Relaxed structures: P63/mmc Mg(0001) on P-3m1 SiTe2(0001)

13 cells of Mg(0001) on 9 of SiTe2(0001), with [52-70] along [11-20]; the film is strained by +0.3% and +0.3% in the plane and +0.0% along its normal. The learned potential PET-MAD placed the film on the substrate, for up to three pairs of terminations. DFT then relaxed up to 6 Å on each side of the interface, with the rest of the substrate held and the rest of the film rigid, and the same atoms of each slab alone.

The interface (Mg65Si18Te36), relaxed in r2SCAN+rVV10:
119
Lattice="11.3577 0 0 -5.6788 9.836 0 0 0 35.84" pbc="T T F"
Te 1.914 1.085 6.653
Te 5.699 1.085 6.653
Te 9.485 1.085 6.653
Te 0.021 4.364 6.653
Te 3.806 4.364 6.653
Te 7.592 4.364 6.653
Te -1.872 7.642 6.653
Te 1.914 7.642 6.653
Te 5.699 7.642 6.653
Si -1.872 3.275 8.264
Si 1.914 3.275 8.264
Si 5.7 3.275 8.264
Si -3.765 6.554 8.264
Si 0.021 6.554 8.264
Si 3.807 6.554 8.264
Si -5.658 9.832 8.264
Si -1.872 9.832 8.264
Si 1.914 9.832 8.264
Te 0.016 2.181 9.887
Te 3.802 2.181 9.887
Te 7.588 2.181 9.887
Te -1.877 5.459 9.887
Te 1.909 5.459 9.887
Te 5.695 5.459 9.887
Te -3.77 8.738 9.887
Te 0.016 8.738 9.887
Te 3.802 8.738 9.887
Te 1.899 1.061 13.283
Te 5.696 1.105 13.286
Te 9.497 1.131 13.296
Te 0.004 4.369 13.305
Te 3.747 4.364 13.298
Te 7.564 4.403 13.29
Te -1.846 7.627 13.302
Te 5.691 7.64 13.269
Te 1.937 7.666 13.287
Si 7.606 0.038 14.783
Si 1.865 3.226 14.833
Si -1.895 3.333 14.841
Si 5.659 3.293 14.785
Si 0.077 6.542 14.846
Si -3.76 6.568 14.8
Si 3.796 6.556 14.793
Si -5.667 9.823 14.784
Si -1.855 9.814 14.788
Te -1.815 5.52 16.547
Te 3.795 2.13 16.616
Te -0.067 2.158 16.593
Te 7.56 2.228 16.607
Te 1.967 5.381 16.589
Te 0.103 8.743 16.616
Te 3.801 8.737 16.729
Te 5.722 5.453 16.761
Te -3.724 8.756 16.768
Mg 5.689 1.135 18.632
Mg 5.551 9.571 18.731
Mg 3.616 3.739 18.84
Mg 4.184 6.657 18.76
Mg 7.341 6.899 18.8
Mg 1.97 8.737 18.85
Mg 2.748 0.632 18.86
Mg 9.019 1.745 18.871
Mg 6.737 3.93 18.863
Mg -1.188 7.879 18.87
Mg 0.652 2.841 19.107
Mg -1.693 4.778 19.145
Mg 1.161 5.815 19.13
Mg 7.441 0.675 21.343
Mg 5.252 2.905 21.337
Mg -1.278 9.737 21.345
Mg -0.781 1.379 21.417
Mg 3.072 5.246 21.421
Mg 6.062 5.919 21.373
Mg -2.228 6.681 21.444
Mg 3.959 8.272 21.363
Mg -4.316 8.933 21.358
Mg 2.276 2.176 21.451
Mg 8.294 3.619 21.462
Mg 0.025 4.439 21.549
Mg 0.849 7.532 21.464
Mg 2.642 0.409 23.967
Mg 5.7 1.166 23.967
Mg 8.758 1.923 23.967
Mg 0.458 2.679 23.967
Mg 3.516 3.436 23.967
Mg 6.574 4.192 23.967
Mg -1.726 4.949 23.967
Mg 1.332 5.706 23.967
Mg 4.389 6.462 23.967
Mg -3.91 7.219 23.967
Mg -0.853 7.976 23.967
Mg 2.205 8.732 23.967
Mg 5.263 9.489 23.967
Mg 7.449 0.661 26.562
Mg 10.507 1.417 26.562
Mg 2.207 2.174 26.562
Mg 5.265 2.931 26.562
Mg 8.323 3.687 26.562
Mg 0.023 4.444 26.562
Mg 3.081 5.2 26.562
Mg 6.139 5.957 26.562
Mg -2.161 6.714 26.562
Mg 0.897 7.47 26.562
Mg 3.954 8.227 26.562
Mg -4.346 8.984 26.562
Mg -1.288 9.74 26.562
Mg 2.643 0.409 29.176
Mg 5.701 1.165 29.176
Mg 8.758 1.922 29.176
Mg 0.459 2.679 29.176
Mg 3.516 3.435 29.176
Mg 6.574 4.192 29.176
Mg -1.726 4.948 29.176
Mg 1.332 5.705 29.176
Mg 4.39 6.462 29.176
Mg -3.91 7.218 29.176
Mg -0.852 7.975 29.176
Mg 2.206 8.732 29.176
Mg 5.264 9.488 29.176

The strained slab of P63/mmc Mg(0001) alone (Mg65), relaxed in r2SCAN+rVV10:
65
Lattice="11.3577 0 0 -5.6788 9.836 0 0 0 24" pbc="T T F"
Mg 2.635 0.408 6.796
Mg 5.694 1.166 6.798
Mg 8.752 1.923 6.797
Mg 0.451 2.678 6.795
Mg 3.508 3.436 6.795
Mg 6.566 4.192 6.795
Mg -1.733 4.951 6.797
Mg 1.325 5.704 6.799
Mg 4.383 6.462 6.797
Mg -3.918 7.22 6.796
Mg -0.858 7.974 6.798
Mg 2.199 8.732 6.799
Mg 5.256 9.489 6.794
Mg 7.442 0.664 9.412
Mg 10.5 1.419 9.409
Mg 2.2 2.177 9.411
Mg 5.256 2.935 9.409
Mg 8.315 3.69 9.409
Mg 0.015 4.444 9.41
Mg 3.073 5.204 9.41
Mg 6.133 5.96 9.411
Mg -2.166 6.716 9.41
Mg 0.889 7.474 9.41
Mg 3.948 8.23 9.41
Mg -4.352 8.986 9.409
Mg -1.294 9.743 9.41
Mg 2.637 0.409 11.998
Mg 5.695 1.166 11.998
Mg 8.753 1.923 11.998
Mg 0.453 2.679 11.998
Mg 3.511 3.436 11.998
Mg 6.569 4.192 11.998
Mg -1.731 4.949 11.998
Mg 1.327 5.706 11.998
Mg 4.385 6.462 11.998
Mg -3.915 7.219 11.998
Mg -0.857 7.976 11.998
Mg 2.201 8.732 11.998
Mg 5.258 9.489 11.998
Mg 7.444 0.661 14.592
Mg 10.502 1.417 14.592
Mg 2.202 2.174 14.592
Mg 5.26 2.931 14.592
Mg 8.318 3.687 14.592
Mg 0.018 4.444 14.592
Mg 3.076 5.2 14.592
Mg 6.134 5.957 14.592
Mg -2.166 6.714 14.592
Mg 0.892 7.47 14.592
Mg 3.95 8.227 14.592
Mg -4.35 8.984 14.592
Mg -1.292 9.74 14.592
Mg 2.638 0.409 17.206
Mg 5.696 1.165 17.206
Mg 8.754 1.922 17.206
Mg 0.454 2.679 17.206
Mg 3.512 3.435 17.206
Mg 6.569 4.192 17.206
Mg -1.73 4.948 17.206
Mg 1.327 5.705 17.206
Mg 4.385 6.462 17.206
Mg -3.915 7.218 17.206
Mg -0.857 7.975 17.206
Mg 2.201 8.732 17.206
Mg 5.259 9.488 17.206
